Relaxed crystal structures

KTl3(SeO3)2 (C2/m), relaxed in HSE06:
{"group": "C2/m", "cell": {"a": 11.318, "b": 6.008, "c": 7.477, "beta": 100.35}, "sites": [["K", "2a", 0, 0, 0], ["Tl", "2c", 0, 0, 0.5], ["Tl", "4i", 0.3248, 0, 0.3483], ["Se", "4i", 0.3304, 0, 0.8374], ["O", "4i", 0.1799, 0, 0.8094], ["O", "8j", 0.1395, 0.2775, 0.2868]]}

K2Se (Fm-3m), relaxed in HSE06:
{"group": "Fm-3m", "cell": {"a": 7.704}, "sites": [["K", "8c", 0.25, 0.25, 0.25], ["Se", "4a", 0, 0, 0]]}

K3TlSe2 (I-42d), relaxed in HSE06:
{"group": "I-42d", "cell": {"a": 7.673, "c": 15.37}, "sites": [["Tl", "4a", 0, 0, 0], ["K", "4b", 0, 0, 0.5], ["K", "8c", 0, 0, 0.2465], ["Se", "8d", 0.2504, 0.25, 0.125]]}

K2Se (Pnma), relaxed in HSE06:
{"group": "Pnma", "cell": {"a": 8.3, "b": 5.052, "c": 9.893}, "sites": [["Se", "4c", 0.2509, 0.25, 0.1124], ["K", "4c", 0.1463, 0.25, 0.4264], ["K", "4c", 0.0226, 0.25, 0.83]]}

K8OSe3 (Pm-3m), relaxed in HSE06:
{"group": "Pm-3m", "cell": {"a": 7.39}, "sites": [["O", "1a", 0, 0, 0], ["Se", "3c", 0, 0.5, 0.5], ["K", "8g", 0.2343, 0.2343, 0.2343]]}

KTlSe2 (I4/mcm), relaxed in HSE06:
{"group": "I4/mcm", "cell": {"a": 8.21, "c": 7.141}, "sites": [["K", "4a", 0, 0, 0.25], ["Tl", "4b", 0, 0.5, 0.25], ["Se", "8h", 0.1722, 0.6722, 0]]}
